Relaxed structures: Fm-3m DyH2(111) on Fm-3m SrF2(111)

4 cells of DyH2(111) on 3 of SrF2(111), with [1-10] along [1-21]; the film is strained by −3.2% and −3.2% in the plane and +1.3% along its normal. The learned potential PET-MAD placed the film on the substrate, for up to three pairs of terminations. DFT then relaxed up to 6 Å on each side of the interface, with the rest of the substrate held and the rest of the film rigid, and the same atoms of each slab alone.

The interface (16 Dy, 36 F, 32 H and 18 Sr atoms), relaxed in r2SCAN+rVV10:
102
Lattice="0 7.0715 0 -6.1241 -3.5358 0 0 0 44.8" pbc="T T F"
F -6.12 -3.534 6.823
F -4.078 0.002 6.823
F -2.037 3.538 6.823
Sr -6.122 1.178 7.638
Sr -2.039 1.178 7.638
Sr -4.081 4.714 7.638
F -6.12 -1.179 8.477
F -4.079 2.357 8.477
F -2.038 5.893 8.477
F -4.081 -2.356 10.115
F -6.123 1.18 10.115
F -2.04 1.18 10.115
Sr -2.043 -1.178 10.955
Sr -4.085 2.357 10.955
Sr -0.002 2.357 10.955
F -4.083 0 11.791
F 0 0 11.791
F -2.041 3.536 11.791
F -2.041 -1.179 13.458
F -4.083 2.357 13.458
F 0 2.357 13.458
Sr -4.083 0 14.291
Sr 0 0 14.291
Sr -2.041 3.536 14.291
F -4.083 -2.357 15.125
F -2.041 1.179 15.125
F 0 4.714 15.125
F -4.083 0 16.792
F 0 0 16.792
F -2.041 3.536 16.792
Sr -4.083 -2.357 17.625
Sr -2.041 1.179 17.625
Sr 0 4.714 17.625
F -2.041 -1.179 18.458
F -4.083 2.357 18.458
F 0 2.357 18.458
F -4.083 -2.357 20.125
F -2.041 1.179 20.125
F 0 4.714 20.125
Sr -4.085 2.355 20.93
Sr -6.103 -1.179 20.969
Sr -2.062 -1.174 20.979
F -4.083 0.019 21.805
F -0.051 0.009 21.811
F -1.998 3.521 21.793
F -4.157 2.365 23.33
F -5.935 -1.177 23.534
F -2.186 -1.236 23.51
Sr -1.966 3.505 24.263
Sr -0.02 7.051 24.293
Sr -4.09 0.186 24.365
F -1.997 1.217 24.79
F -0.106 4.828 25.242
F -3.971 3.669 25.553
H -4.635 -1.51 26.813
H -1.401 -0.151 26.92
H -4.348 1.449 26.933
H -1.455 3.299 26.866
Dy -0.376 5.101 27.741
Dy -3.508 3.408 27.752
Dy -0.426 1.646 27.956
Dy -3.433 -0.145 28.052
H -5.525 3.357 28.51
H -2.401 5.098 28.534
H -5.509 -0.132 28.639
H -2.471 1.695 28.616
H -3.469 3.388 30.017
H -0.4 5.146 29.986
H -3.466 -0.138 30.141
H -0.414 1.635 30.071
Dy -5.511 3.383 30.796
Dy -2.434 5.143 30.821
Dy -5.518 -0.135 30.86
Dy -2.45 1.643 30.866
H -4.487 -1.925 31.648
H -1.424 -0.151 31.647
H -4.496 1.632 31.648
H -1.427 3.396 31.655
H -5.507 -0.139 33.058
H -2.445 1.629 33.058
H -5.507 3.397 33.058
H -2.445 5.165 33.058
Dy -4.486 -1.908 33.853
Dy -1.424 -0.14 33.853
Dy -4.486 1.627 33.853
Dy -1.424 3.395 33.853
H -3.464 -0.137 34.682
H -0.402 1.631 34.682
H -3.464 3.399 34.682
H -0.402 5.166 34.682
H -4.486 -1.905 36.128
H -1.424 -0.137 36.128
H -4.486 1.631 36.128
H -1.424 3.399 36.128
Dy -3.461 -0.138 36.871
Dy -0.399 1.63 36.871
Dy -3.461 3.398 36.871
Dy -0.399 5.166 36.871
H -5.498 -0.132 37.851
H -2.436 1.635 37.851
H -5.498 3.403 37.851
H -2.436 5.171 37.851

The strained slab of Fm-3m DyH2(111) alone (16 Dy and 32 H atoms), relaxed in r2SCAN+rVV10:
48
Lattice="0 7.0715 0 -6.1241 -3.5358 0 0 0 25.6" pbc="T T F"
H -4.5 -1.895 7.365
H -1.438 -0.127 7.365
H -4.5 1.641 7.365
H -1.438 3.409 7.365
Dy -3.48 -0.127 8.359
Dy -0.418 1.641 8.359
Dy -3.48 3.409 8.359
Dy -0.418 5.177 8.359
H -5.521 -0.126 9.05
H -2.459 1.641 9.05
H -5.521 3.409 9.05
H -2.459 5.177 9.05
H -3.48 -0.126 10.501
H -0.418 1.642 10.501
H -3.48 3.41 10.501
H -0.418 5.178 10.501
Dy -5.521 -0.126 11.3
Dy -2.459 1.642 11.3
Dy -5.521 3.41 11.3
Dy -2.459 5.178 11.3
H -4.502 -1.896 12.109
H -1.44 -0.128 12.109
H -4.502 1.64 12.109
H -1.44 3.408 12.109
H -5.521 -0.123 13.521
H -2.459 1.645 13.521
H -5.521 3.413 13.521
H -2.459 5.181 13.521
Dy -4.499 -1.893 14.316
Dy -1.438 -0.125 14.316
Dy -4.499 1.643 14.316
Dy -1.438 3.411 14.316
H -3.478 -0.122 15.144
H -0.416 1.646 15.144
H -3.478 3.414 15.144
H -0.416 5.182 15.144
H -4.499 -1.889 16.591
H -1.438 -0.121 16.591
H -4.499 1.646 16.591
H -1.438 3.414 16.591
Dy -3.475 -0.122 17.334
Dy -0.413 1.646 17.334
Dy -3.475 3.414 17.334
Dy -0.413 5.181 17.334
H -5.512 -0.117 18.314
H -2.45 1.651 18.314
H -5.512 3.419 18.314
H -2.45 5.187 18.314
